Relaxed surfaces of La3Cu4Ge4 (Immm)

Miller indices refer to the conventional cell with roughly a = 4.3 Å, b = 4.2 Å, c = 24.1 Å. A slab's termination, or an adsorbate's site, needn't be the most stable one. Unless it was free, the lattice is the bulk crystal's, which may come from another functional.

A (107) slab (12 Cu, 12 Ge and 9 La atoms), relaxed in RPBE:
33
Lattice="4.3204 0 0 2.1602 19.5892 0 0 0 22.5054" pbc="T T F"
Cu 4.32 11.933 8.119
Ge 4.321 0.463 8.297
Cu 2.16 6.101 8.339
Ge 4.321 14.441 8.282
La 2.16 2.753 8.486
La 4.321 8.525 8.532
Ge 4.32 5.172 8.61
Ge 2.16 10.769 8.615
Cu 2.16 13.318 8.796
La 2.16 16.696 8.751
Cu 4.321 19.249 9.076
Cu 2.16 9.39 10.716
Cu 4.32 15.304 10.655
Ge 4.32 3.718 10.799
La 4.32 11.986 11.018
Ge 4.321 17.735 11.109
La 2.16 6.2 11.253
Ge 2.16 14.254 11.397
La 4.32 0.413 11.488
Ge 4.32 8.682 11.706
Cu 2.16 3.01 11.789
Cu 2.161 16.685 11.851
Cu 2.16 12.74 13.43
Cu 4.32 18.671 13.709
La 4.321 15.293 13.754
Ge 2.16 1.631 13.891
Ge 4.32 7.228 13.895
La 4.32 3.874 13.973
La 2.16 9.646 14.019
Cu 2.16 6.299 14.167
Ge 4.32 11.936 14.208
Ge 2.16 17.548 14.224
Cu 4.32 0.467 14.387

A (107) slab with H added as an adsorbate (24 Cu, 24 Ge, 1 H and 18 La atoms), relaxed in RPBE with the first 34 atoms held:
67
Lattice="8.6408 0 0 2.1602 19.5892 0 0 0 22.5054" pbc="T T F"
Cu 4.32 11.933 6.869
Cu 8.641 11.933 6.869
Ge 4.321 0.463 7.047
Ge 8.641 0.463 7.047
Ge 4.321 14.441 7.032
Ge 8.641 14.441 7.032
Cu 2.16 6.101 7.089
Cu 6.481 6.101 7.089
La 2.16 2.753 7.236
La 6.481 2.753 7.236
La 4.321 8.525 7.282
La 8.641 8.525 7.282
Ge 4.32 5.172 7.36
Ge 8.641 5.172 7.36
Ge 2.16 10.769 7.365
Ge 6.481 10.769 7.365
Cu 2.16 13.318 7.546
Cu 6.481 13.318 7.546
La 2.16 16.696 7.501
La 6.48 16.696 7.501
Cu 4.321 19.249 7.826
Cu 8.641 19.249 7.826
Cu 4.32 15.304 9.405
Cu 8.64 15.304 9.405
Ge 4.32 3.718 9.549
Ge 8.641 3.718 9.549
Cu 2.16 9.39 9.466
Cu 6.481 9.39 9.466
La 4.32 11.986 9.768
La 8.641 11.986 9.768
Ge 4.321 17.735 9.859
Ge 8.641 17.735 9.859
La 2.16 6.2 10.003
La 6.481 6.2 10.003
Ge 2.161 14.253 10.149
La 4.33 0.411 10.235
La 8.631 0.41 10.235
Ge 6.48 14.252 10.155
Ge 4.325 8.68 10.436
Ge 8.636 8.679 10.435
Cu 2.16 2.988 10.499
Cu 6.481 3.011 10.543
Cu 2.161 16.688 10.609
Cu 6.48 16.69 10.61
Cu 2.161 12.731 12.182
Cu 6.481 12.73 12.186
Cu 4.321 18.646 12.411
Cu 8.641 18.675 12.448
La 4.321 15.291 12.506
La 8.64 15.296 12.507
Ge 2.161 1.57 12.557
Ge 6.481 1.647 12.633
Ge 4.286 7.204 12.581
Ge 8.676 7.204 12.581
La 4.248 3.884 12.772
La 8.713 3.884 12.773
La 2.161 9.595 12.779
La 6.481 9.621 12.753
Cu 6.481 6.318 12.905
Ge 4.318 11.907 12.952
Ge 8.644 11.911 12.952
Ge 2.16 17.534 12.981
Ge 6.481 17.535 12.982
Cu 4.331 0.456 13.138
Cu 8.631 0.456 13.138
Cu 2.16 6.227 13.101
H 2.16 4.797 13.9

A (107) slab with H added as an adsorbate (24 Cu, 24 Ge, 1 H and 18 La atoms), relaxed in RPBE with the first 34 atoms held:
67
Lattice="8.6408 0 0 2.1602 19.5892 0 0 0 22.5054" pbc="T T F"
Cu 4.32 11.933 6.869
Cu 8.641 11.933 6.869
Ge 4.321 0.463 7.047
Ge 8.641 0.463 7.047
Ge 4.321 14.441 7.032
Ge 8.641 14.441 7.032
Cu 2.16 6.101 7.089
Cu 6.481 6.101 7.089
La 2.16 2.753 7.236
La 6.481 2.753 7.236
La 4.321 8.525 7.282
La 8.641 8.525 7.282
Ge 4.32 5.172 7.36
Ge 8.641 5.172 7.36
Ge 2.16 10.769 7.365
Ge 6.481 10.769 7.365
Cu 2.16 13.318 7.546
Cu 6.481 13.318 7.546
La 2.16 16.696 7.501
La 6.48 16.696 7.501
Cu 4.321 19.249 7.826
Cu 8.641 19.249 7.826
Cu 4.32 15.304 9.405
Cu 8.64 15.304 9.405
Ge 4.32 3.718 9.549
Ge 8.641 3.718 9.549
Cu 2.16 9.39 9.466
Cu 6.481 9.39 9.466
La 4.32 11.986 9.768
La 8.641 11.986 9.768
Ge 4.321 17.735 9.859
Ge 8.641 17.735 9.859
La 2.16 6.2 10.003
La 6.481 6.2 10.003
Ge 2.16 14.232 10.131
La 4.321 0.409 10.236
La 8.641 0.418 10.227
Ge 6.481 14.248 10.155
Cu 2.16 3.011 10.536
Cu 6.481 3.006 10.535
Ge 4.321 8.689 10.455
Ge 8.641 8.689 10.456
Cu 2.161 16.681 10.575
Cu 6.481 16.677 10.6
Cu 6.481 12.714 12.166
Cu 2.161 12.852 12.399
Cu 4.33 18.672 12.446
Cu 8.634 18.672 12.444
La 4.262 15.268 12.533
La 8.7 15.268 12.534
Ge 2.162 1.627 12.633
Ge 6.48 1.627 12.635
Ge 4.322 7.208 12.62
Ge 8.64 7.207 12.621
La 4.322 3.866 12.719
La 8.64 3.868 12.722
La 2.16 9.647 12.755
La 6.481 9.595 12.803
Cu 2.161 6.285 12.919
Cu 6.481 6.269 12.911
Ge 4.346 11.844 12.909
Ge 8.615 11.845 12.91
Ge 2.162 17.566 12.929
Ge 6.481 17.537 12.96
Cu 4.321 0.454 13.14
Cu 8.642 0.466 13.131
H 2.16 14.294 13.235
